Relaxed structures: P63/mmc TiSe(10-10) on Pnma IrSi(011)

5 cells of TiSe(10-10) on 3 of IrSi(011), with [0001] along [01-1]; the film is strained by +4.2% and −2.9% in the plane and −0.6% along its normal. The learned potential PET-MAD placed the film on the substrate, for up to three pairs of terminations. DFT then relaxed up to 6 Å on each side of the interface, with the rest of the substrate held and the rest of the film rigid, and the same atoms of each slab alone.

The interface (48 Ir, 40 Se, 48 Si and 40 Ti atoms), relaxed in r2SCAN+rVV10:
176
Lattice="0 7.0378 0 -16.5873 0 0 0 0 35.84" pbc="T T F"
Si -14.799 1.014 6.735
Si -9.27 1.014 6.735
Si -3.741 1.014 6.735
Si -15.612 4.537 6.738
Si -10.084 4.537 6.738
Si -4.554 4.537 6.738
Ir -13.803 3.061 7.364
Ir -8.274 3.061 7.364
Ir -2.745 3.061 7.364
Ir -11.079 6.583 7.368
Ir -5.55 6.583 7.368
Ir -0.021 6.583 7.368
Ir -16.513 2.496 7.58
Ir -10.984 2.496 7.58
Ir -5.455 2.496 7.58
Ir -13.898 6.018 7.59
Ir -8.369 6.018 7.59
Ir -2.84 6.018 7.59
Si -12.776 1.033 8.239
Si -7.247 1.033 8.239
Si -1.718 1.033 8.239
Si -12.107 4.549 8.244
Si -6.577 4.549 8.244
Si -1.048 4.549 8.244
Si -14.855 2.49 9.386
Si -9.325 2.49 9.386
Si -3.796 2.49 9.386
Si -15.562 6.008 9.39
Si -10.033 6.008 9.39
Si -4.504 6.008 9.39
Ir -16.585 0.98 10.185
Ir -11.056 0.98 10.185
Ir -5.527 0.98 10.185
Ir -13.831 4.497 10.184
Ir -8.301 4.497 10.184
Ir -2.772 4.497 10.184
Ir -13.809 0.499 10.368
Ir -8.28 0.499 10.368
Ir -2.75 0.499 10.368
Ir -11.077 4.019 10.375
Ir -5.548 4.019 10.375
Ir -0.018 4.019 10.375
Si -12.834 2.514 11.194
Si -7.304 2.514 11.194
Si -1.775 2.514 11.194
Si -12.052 6.035 11.195
Si -6.522 6.035 11.195
Si -0.993 6.035 11.195
Si -15.565 0.42 12.25
Si -10.04 0.406 12.236
Si -4.498 0.406 12.228
Si -14.843 3.948 12.248
Si -9.32 3.923 12.23
Si -3.778 3.923 12.239
Ir -5.555 2.429 12.983
Ir -11.096 2.461 13.006
Ir -0.007 2.453 13.009
Ir -8.266 5.949 12.996
Ir -13.82 5.975 13.042
Ir -2.729 5.976 13.007
Ir -8.326 1.926 13.278
Ir -2.791 1.973 13.291
Ir -5.497 5.431 13.279
Ir -11.035 5.485 13.287
Ir -13.86 1.97 13.383
Ir -16.554 5.481 13.401
Si -6.56 0.445 13.97
Si -12.129 0.461 13.991
Si -1.018 0.5 14.014
Si -7.242 3.947 14.007
Si -12.814 4.01 14.035
Si -1.687 3.967 14.02
Si -10.02 1.841 15.108
Si -4.553 1.869 15.114
Si -9.282 5.337 15.106
Si -3.811 5.354 15.118
Si -15.61 1.934 15.223
Si -14.817 5.421 15.24
Ir -2.738 0.371 15.746
Ir -11.097 3.899 15.759
Ir -8.27 0.344 15.903
Ir -8.312 3.252 16.037
Ir -2.802 3.338 15.991
Ir -5.548 3.916 16.024
Ir -5.516 6.796 16.01
Ir -11.015 6.861 15.954
Ir -16.581 6.871 16.11
Ir -13.813 0.401 16.152
Ir -13.847 3.339 16.162
Ir -16.579 3.941 16.245
Si -11.989 1.917 16.704
Si -1.84 5.409 16.716
Si -6.473 1.851 16.802
Si -1.067 1.883 16.773
Si -7.358 5.347 16.808
Si -12.746 5.373 16.774
Ti -15.163 0.178 18.344
Ti -8.54 0.111 18.365
Ti -11.957 0.167 18.481
Ti -1.838 0.159 18.462
Ti -5.272 0.27 18.453
Ti -5.279 3.546 18.517
Ti -15.226 3.68 18.514
Ti -12.024 3.671 18.584
Ti -1.788 3.679 18.616
Ti -8.447 3.836 18.609
Se -10.2 1.831 19.42
Se -10.238 5.556 19.439
Se -3.592 5.556 19.429
Se -3.539 1.829 19.478
Se -13.561 1.782 19.617
Se -0.201 1.765 19.623
Se -13.597 5.593 19.62
Se -0.229 5.602 19.609
Se -6.962 1.784 19.667
Se -6.834 5.646 19.664
Se -11.863 3.698 21.342
Se -15.192 3.691 21.365
Se -8.551 3.729 21.368
Se -5.242 3.672 21.358
Se -1.92 3.694 21.354
Ti -10.191 2.037 22.339
Ti -3.598 5.359 22.329
Ti -13.533 2.031 22.358
Ti -6.922 2.027 22.39
Ti -3.58 2.029 22.364
Ti -0.251 2.023 22.376
Ti -13.543 5.367 22.361
Ti -10.221 5.372 22.361
Ti -6.862 5.376 22.385
Ti -0.253 5.368 22.351
Se -15.187 0.179 23.024
Se -11.869 0.186 23.001
Se -8.558 0.173 23.013
Se -5.231 0.188 23.019
Se -1.925 0.17 23
Se -13.53 3.703 24.178
Se -10.213 3.703 24.178
Se -6.896 3.703 24.178
Se -3.578 3.703 24.178
Se -0.261 3.703 24.178
Ti -15.191 1.987 25.189
Ti -11.873 1.987 25.189
Ti -8.556 1.987 25.189
Ti -5.238 1.987 25.189
Ti -1.921 1.987 25.189
Ti -15.191 5.415 25.191
Ti -11.873 5.415 25.191
Ti -8.556 5.415 25.191
Ti -5.238 5.415 25.191
Ti -1.921 5.415 25.191
Se -13.532 0.183 25.972
Se -10.215 0.183 25.972
Se -6.897 0.183 25.972
Se -3.58 0.183 25.972
Se -0.262 0.183 25.972
Se -15.191 3.702 27.304
Se -11.873 3.702 27.304
Se -8.556 3.702 27.304
Se -5.238 3.702 27.304
Se -1.921 3.702 27.304
Ti -13.533 1.744 27.822
Ti -10.215 1.744 27.822
Ti -6.898 1.744 27.822
Ti -3.581 1.744 27.822
Ti -0.263 1.744 27.822
Ti -13.535 5.656 27.822
Ti -10.217 5.656 27.822
Ti -6.9 5.656 27.822
Ti -3.582 5.656 27.822
Ti -0.265 5.656 27.822
Se -15.191 0.183 29.107
Se -11.874 0.183 29.107
Se -8.556 0.183 29.107
Se -5.239 0.183 29.107
Se -1.921 0.183 29.107

The strained slab of P63/mmc TiSe(10-10) alone (40 Se and 40 Ti atoms), relaxed in r2SCAN+rVV10:
80
Lattice="0 7.0378 0 -16.5873 0 0 0 0 24" pbc="T T F"
Se -13.362 3.742 6.55
Se -10.045 3.742 6.55
Se -6.727 3.742 6.55
Se -3.41 3.742 6.55
Se -0.092 3.742 6.55
Ti -15.021 2.159 7.797
Ti -11.704 2.159 7.797
Ti -8.386 2.159 7.797
Ti -5.069 2.159 7.797
Ti -1.751 2.159 7.797
Ti -15.021 5.324 7.797
Ti -11.704 5.324 7.797
Ti -8.386 5.324 7.797
Ti -5.069 5.324 7.797
Ti -1.751 5.324 7.797
Se -13.362 0.223 8.288
Se -10.044 0.223 8.288
Se -6.727 0.223 8.288
Se -3.41 0.223 8.288
Se -0.092 0.223 8.288
Se -15.02 3.742 9.663
Se -11.702 3.742 9.663
Se -8.385 3.742 9.663
Se -5.067 3.742 9.663
Se -1.75 3.742 9.663
Ti -13.361 1.937 10.367
Ti -10.043 1.937 10.367
Ti -6.726 1.937 10.367
Ti -3.409 1.937 10.367
Ti -0.091 1.937 10.367
Ti -13.361 5.547 10.366
Ti -10.043 5.547 10.366
Ti -6.726 5.547 10.366
Ti -3.409 5.547 10.366
Ti -0.091 5.547 10.366
Se -15.02 0.223 11.435
Se -11.702 0.223 11.435
Se -8.385 0.223 11.435
Se -5.067 0.223 11.435
Se -1.75 0.223 11.435
Se -13.359 3.743 12.492
Se -10.042 3.743 12.492
Se -6.724 3.743 12.492
Se -3.407 3.743 12.492
Se -0.089 3.743 12.492
Ti -15.019 2.028 13.503
Ti -11.702 2.028 13.503
Ti -8.384 2.028 13.503
Ti -5.067 2.028 13.503
Ti -1.75 2.028 13.503
Ti -15.019 5.455 13.505
Ti -11.702 5.455 13.505
Ti -8.384 5.455 13.505
Ti -5.067 5.455 13.505
Ti -1.749 5.455 13.505
Se -13.361 0.223 14.286
Se -10.043 0.223 14.286
Se -6.726 0.223 14.286
Se -3.408 0.223 14.286
Se -0.091 0.223 14.286
Se -15.019 3.743 15.617
Se -11.702 3.743 15.617
Se -8.384 3.743 15.617
Se -5.067 3.743 15.617
Se -1.75 3.743 15.617
Ti -13.361 1.785 16.135
Ti -10.044 1.785 16.135
Ti -6.727 1.785 16.135
Ti -3.409 1.785 16.135
Ti -0.092 1.785 16.135
Ti -13.363 5.697 16.136
Ti -10.046 5.697 16.136
Ti -6.728 5.697 16.136
Ti -3.411 5.697 16.136
Ti -0.093 5.697 16.136
Se -15.02 0.224 17.421
Se -11.703 0.224 17.421
Se -8.385 0.224 17.421
Se -5.068 0.224 17.421
Se -1.75 0.224 17.421
